Relaxed structures from a DFT study of Ge on La's site next to a vacancy of O in La2O3 (P-3m1)

They can include metastable forms and reference structures, such as a clean host or a free molecule. Learned potentials proposed many of the starting structures, and made any amorphous part.

A periodic cell (GeLa47O71, charge +1), relaxed in r2SCAN:
119
Lattice="0 13.632 0 11.8057 -6.816 0 0 -6.816 -12.2535" pbc="T T T"
O 5.945 -7.981 -11.405
O 9.804 -1.171 -11.414
O 1.989 -1.077 -11.417
O 3.943 2.312 -11.353
O 9.86 -7.938 -11.34
Ge 1.886 -5.625 -11.339
O 3.604 -4.832 -11.337
O 7.84 -4.568 -11.349
O 5.867 -1.168 -11.343
O 7.871 2.246 -11.337
O 0.003 2.332 -11.334
O 2.055 6.122 -11.34
La 7.889 -9.101 -10.708
La 5.83 -5.731 -10.69
La 9.84 -5.656 -10.704
La 3.858 -2.34 -10.686
La 7.852 -2.294 -10.721
La 5.885 1.122 -10.703
La 1.976 1.174 -10.713
La 3.939 4.63 -10.701
La 0.025 4.659 -10.687
La 0.065 -2.191 -10.626
La 9.805 1.052 -10.618
O 10.082 -10.359 -9.37
O 5.775 -3.501 -9.264
O 0.018 -0.062 -9.267
O 7.934 0.019 -9.25
O 1.985 3.58 -9.286
O 7.852 -6.831 -9.182
O 9.849 -3.39 -9.188
O 3.939 -0.016 -9.188
O 5.905 3.407 -9.178
O 4.224 -6.977 -9.061
O 1.963 -3.035 -9.142
O 11.48 -0.144 -9.131
La 2.02 5.716 -7.754
La 9.857 -7.942 -7.687
La 3.945 -4.577 -7.729
La 7.852 -4.56 -7.701
La 11.788 -4.486 -7.704
La 1.985 -1.133 -7.676
La 5.86 -1.15 -7.684
La 9.828 -1.143 -7.673
La 7.861 2.238 -7.66
La 3.971 2.302 -7.705
La 5.933 5.677 -7.667
La 0.015 9.068 -7.725
O 9.853 -5.679 -7.069
O 7.803 -2.297 -7.053
O 1.956 1.218 -7.079
O 1.977 7.968 -7.076
O 11.781 -9.106 -7.01
O 5.913 -5.656 -6.973
O 3.96 -2.305 -6.992
O 5.914 1.12 -7.032
O 9.83 1.169 -6.985
O 3.936 4.532 -6.994
O 7.955 4.484 -7.049
O 0.043 4.55 -7.027
O 9.83 -7.948 -5.265
O 3.954 2.266 -5.251
O 1.995 5.721 -5.284
O 3.936 -4.568 -5.218
O 7.877 -4.542 -5.247
O 11.791 -4.524 -5.21
O 1.975 -1.117 -5.218
O 5.894 -1.134 -5.222
O 9.822 -1.138 -5.215
O 7.866 2.261 -5.2
O 5.956 5.678 -5.176
O 0.015 9.059 -5.219
La 1.982 1.157 -4.658
La 11.8 -9.103 -4.596
La 5.912 -5.668 -4.56
La 9.815 -5.699 -4.626
La 3.937 -2.296 -4.584
La 7.856 -2.279 -4.576
La 5.902 1.127 -4.568
La 9.846 1.134 -4.563
La 7.905 4.524 -4.562
La 0.037 4.604 -4.638
La 3.94 4.558 -4.589
La 1.981 7.954 -4.577
O 11.767 -6.811 -3.089
O 1.969 3.449 -3.119
O 9.876 3.452 -3.058
O 1.966 10.263 -3.058
O 5.915 -3.402 -3.049
O 9.833 -3.424 -3.032
O 3.911 0.039 -3.048
O 7.85 -0.016 -3.018
O 5.872 3.369 -3.033
O 0.021 6.723 -3.025
O 3.915 6.769 -3.021
O 7.991 6.87 -3.002
La 11.756 -4.509 -1.879
La 1.985 -1.115 -1.649
La 5.929 -1.148 -1.562
La 3.94 2.254 -1.632
La 1.965 5.674 -1.551
La 9.854 5.709 -1.55
La 7.914 -4.569 -1.513
La 9.873 -1.155 -1.521
La 7.852 2.252 -1.536
La 5.873 5.653 -1.531
La 0.009 9.136 -1.525
La 3.944 9.103 -1.537
O 1.863 1.204 -0.998
O 7.901 -2.29 -0.88
O 3.896 -2.238 -0.891
O 5.858 1.147 -0.871
O 9.856 1.142 -0.896
O 3.925 4.46 -0.856
O 7.859 4.535 -0.912
O 5.908 7.937 -0.894
O 1.963 7.981 -0.902
O 0.077 11.421 -0.857
O 10.006 -5.594 -0.767
O 0.015 4.378 -0.784

A periodic cell (GeLa47O71, charge -1), relaxed in r2SCAN:
119
Lattice="0 13.632 0 11.8057 -6.816 0 0 -6.816 -12.2535" pbc="T T T"
O 8.036 -4.627 -11.501
O 5.943 -7.93 -11.365
O 9.808 -7.904 -11.434
O 3.959 -4.56 -11.35
O 1.97 -1.166 -11.395
O 5.87 -1.117 -11.356
O 3.831 2.243 -11.417
O 11.797 -11.434 -11.344
O 9.792 -1.146 -11.33
O 7.843 2.251 -11.349
O 2.011 5.676 -11.319
La 7.876 -9.095 -10.704
La 11.787 -9.131 -10.692
La 1.986 -5.692 -10.696
La 5.969 -5.668 -10.726
La 3.932 -2.283 -10.691
La 7.849 -2.309 -10.694
La 1.933 1.078 -10.718
La 5.835 1.142 -10.716
La 9.814 1.112 -10.703
La 3.964 4.538 -10.679
La 0.001 4.597 -10.726
La 9.849 -5.733 -10.549
O 11.801 -4.529 -10.422
O 5.987 -3.449 -9.261
O 3.888 0.025 -9.258
O 9.834 -10.193 -9.234
O 3.993 -6.814 -9.163
O 7.899 -6.771 -9.236
O 1.956 -3.413 -9.214
O 7.824 -0.019 -9.153
O 11.796 -0.035 -9.196
O 5.86 3.409 -9.232
O 11.784 -7.117 -9.146
O 9.568 -3.307 -9.08
O 2.197 3.538 -9.058
La 0.012 2.295 -7.765
La 3.943 -4.568 -7.677
La 7.895 -4.51 -7.654
La 1.929 -1.174 -7.672
La 5.921 -1.1 -7.672
La 9.804 -1.144 -7.679
La 3.888 2.319 -7.691
La 7.844 2.265 -7.697
La 1.983 5.671 -7.678
La 5.894 5.712 -7.664
La 0.007 9.05 -7.682
La 9.898 -8.005 -7.637
O 9.883 -5.692 -7.068
O 3.969 -2.272 -7.077
O 11.795 -2.295 -7.052
O 1.927 1.131 -7.068
O 7.858 4.549 -7.056
O 5.922 -5.665 -7.003
O 5.862 1.154 -7.039
O 9.811 1.152 -7.047
O 3.966 4.583 -6.952
O 1.981 7.957 -7.032
O 0.011 -2.351 -6.939
O 7.83 -2.249 -6.939
O 3.935 -4.568 -5.258
O 1.937 -1.135 -5.252
O 7.838 2.248 -5.282
O 11.803 2.23 -5.283
O 9.891 -7.963 -5.213
O 11.805 -4.552 -5.226
O 7.914 -4.537 -5.202
O 5.966 -1.066 -5.196
O 9.842 -1.108 -5.214
O 3.894 2.297 -5.224
O 1.949 5.702 -5.212
O 5.867 5.718 -5.204
La 5.909 -5.652 -4.558
La 9.87 -5.713 -4.578
La 3.955 -2.258 -4.591
La 7.883 -2.272 -4.554
La 11.8 -2.293 -4.589
La 1.943 1.107 -4.584
La 5.853 1.182 -4.592
La 9.818 1.192 -4.559
La 3.911 4.58 -4.559
La 7.866 4.559 -4.591
La 0.031 -2.364 -4.463
La 1.956 7.994 -4.511
O 9.487 3.508 -3.16
O 2.316 10.43 -3.165
O 5.91 -3.399 -3.092
O 0.013 -0.013 -3.069
O 3.97 0.042 -3.081
O 7.825 6.84 -3.065
O 9.869 -3.384 -3.032
O 11.804 -0.226 -2.973
O 1.951 3.413 -3.03
O 5.947 3.379 -3.042
O 3.87 6.834 -3.023
O 8.058 0.089 -2.918
Ge 11.778 1.504 -1.833
La 7.843 -4.588 -1.555
La 9.864 -1.254 -1.573
La 3.932 2.24 -1.556
La 7.856 2.334 -1.639
La 3.831 9.119 -1.578
La 1.958 -1.208 -1.533
La 5.912 -1.134 -1.548
La -0.001 2.197 -1.544
La 1.944 5.593 -1.546
La 9.851 5.597 -1.535
La 5.885 5.7 -1.55
O 1.712 7.972 -0.976
O 9.813 -5.719 -0.898
O 3.989 -2.267 -0.855
O 7.857 -2.315 -0.904
O 1.983 1.107 -0.882
O 5.92 1.148 -0.911
O 3.945 4.517 -0.896
O 7.817 4.555 -0.865
O 5.843 7.976 -0.907
O 11.799 -2.37 -0.85
O 0 11.462 -0.807
